Relaxed structures: Im-3m Na(110) on P63/mmc Tb(10-11)

9 cells of Na(110) on 5 of Tb(10-11), with [1-11] along [4-51-3]; the film is strained by +2.8% and +2.4% in the plane and −2.0% along its normal. The learned potential PET-MAD placed the film on the substrate, for up to three pairs of terminations. DFT then relaxed up to 6 Å on each side of the interface, with the rest of the substrate held and the rest of the film rigid, and the same atoms of each slab alone.

The interface (Na36Tb50), relaxed in r2SCAN+rVV10:
86
Lattice="-9.0903 -6.4527 0 9.0903 -6.4527 0 0 0 35.84" pbc="T T F"
Tb 0.001 -11.839 6.511
Tb -5.453 -5.387 6.511
Tb -1.817 -5.387 6.511
Tb 1.819 -5.387 6.511
Tb 5.455 -5.387 6.511
Tb -3.639 -8.364 6.948
Tb -0.003 -8.364 6.948
Tb 3.633 -8.364 6.948
Tb -1.821 -1.912 6.948
Tb 1.815 -1.912 6.948
Tb -1.819 -10.338 9.118
Tb 1.818 -10.338 9.118
Tb -3.636 -3.885 9.118
Tb 0 -3.885 9.118
Tb 3.636 -3.885 9.118
Tb -5.456 -6.865 9.599
Tb -1.819 -6.865 9.599
Tb 1.817 -6.865 9.599
Tb 5.453 -6.865 9.599
Tb -0.001 -0.413 9.599
Tb -3.636 -8.809 11.93
Tb 0 -8.809 11.93
Tb 3.636 -8.809 11.93
Tb -1.818 -2.357 11.93
Tb 1.818 -2.357 11.93
Tb -7.272 -5.327 12.388
Tb -3.636 -5.327 12.388
Tb 0 -5.327 12.388
Tb 3.636 -5.327 12.388
Tb 7.272 -5.327 12.388
Tb -5.46 -7.24 14.694
Tb -1.799 -7.245 14.676
Tb 1.829 -7.23 14.681
Tb 5.462 -7.235 14.688
Tb 0.022 -0.782 14.688
Tb -3.659 -10.254 15.106
Tb -0.006 -10.274 15.121
Tb 3.61 -10.262 15.107
Tb -1.831 -3.802 15.089
Tb 1.808 -3.825 15.124
Tb -3.609 -5.75 17.326
Tb 3.686 -5.754 17.407
Tb -7.251 -5.713 17.444
Tb -0.03 -5.699 17.379
Tb 7.261 -5.719 17.366
Tb 5.379 -8.768 17.702
Tb -1.899 -8.726 17.703
Tb 1.692 -8.64 17.727
Tb -0.104 -2.225 17.715
Tb -5.565 -8.715 17.759
Na 0.099 -10.956 20.454
Na 2.05 -5.158 20.499
Na -1.82 -4.077 20.482
Na -3.722 -10.018 20.611
Na -4.799 -6.226 20.604
Na -0.7 -7.429 20.741
Na 6.421 -6.962 20.668
Na 3.36 -8.983 20.817
Na 1.271 -1.511 20.826
Na 4.264 -6.123 23.549
Na -1.74 -10.4 23.615
Na -2.786 -6.842 23.629
Na -6.834 -5.333 23.576
Na 0.227 -4.609 23.602
Na -3.709 -3.266 23.629
Na 3.324 -2.522 23.586
Na 1.243 -8.212 23.652
Na -0.78 -1.054 23.692
Na 0.257 -11.103 26.53
Na -3.783 -9.669 26.53
Na 3.287 -8.952 26.53
Na -0.753 -7.518 26.53
Na 6.317 -6.801 26.53
Na -4.793 -6.084 26.53
Na 2.277 -5.367 26.53
Na -1.763 -3.933 26.53
Na 1.267 -1.782 26.53
Na -1.763 -10.382 29.426
Na 1.267 -8.231 29.426
Na -2.773 -6.797 29.426
Na 4.298 -6.08 29.426
Na -6.813 -5.363 29.426
Na 0.257 -4.646 29.426
Na -3.783 -3.212 29.426
Na 3.288 -2.495 29.426
Na -0.753 -1.061 29.426

The strained slab of Im-3m Na(110) alone (Na36), relaxed in r2SCAN+rVV10:
36
Lattice="-9.0903 -6.4527 0 9.0903 -6.4527 0 0 0 22.4" pbc="T T F"
Na 0.25 -11.122 6.878
Na -3.78 -9.685 6.885
Na 3.267 -8.969 6.872
Na -0.752 -7.533 6.879
Na 6.308 -6.814 6.867
Na -4.798 -6.098 6.882
Na 2.282 -5.374 6.881
Na -1.771 -3.938 6.871
Na 1.257 -1.799 6.904
Na -1.761 -10.391 9.74
Na 1.263 -8.232 9.737
Na -2.776 -6.801 9.734
Na 4.293 -6.092 9.737
Na -6.82 -5.369 9.738
Na 0.261 -4.647 9.726
Na -3.794 -3.222 9.728
Na 3.291 -2.499 9.737
Na -0.77 -1.071 9.742
Na 0.258 -11.096 12.637
Na -3.782 -9.662 12.637
Na 3.288 -8.945 12.637
Na -0.752 -7.511 12.637
Na 6.318 -6.794 12.637
Na -4.792 -6.077 12.637
Na 2.278 -5.36 12.637
Na -1.762 -3.926 12.637
Na 1.268 -1.775 12.637
Na -1.762 -10.375 15.533
Na 1.268 -8.224 15.533
Na -2.772 -6.79 15.533
Na 4.298 -6.073 15.533
Na -6.812 -5.356 15.533
Na 0.258 -4.639 15.533
Na -3.782 -3.205 15.533
Na 3.288 -2.488 15.533
Na -0.752 -1.054 15.533
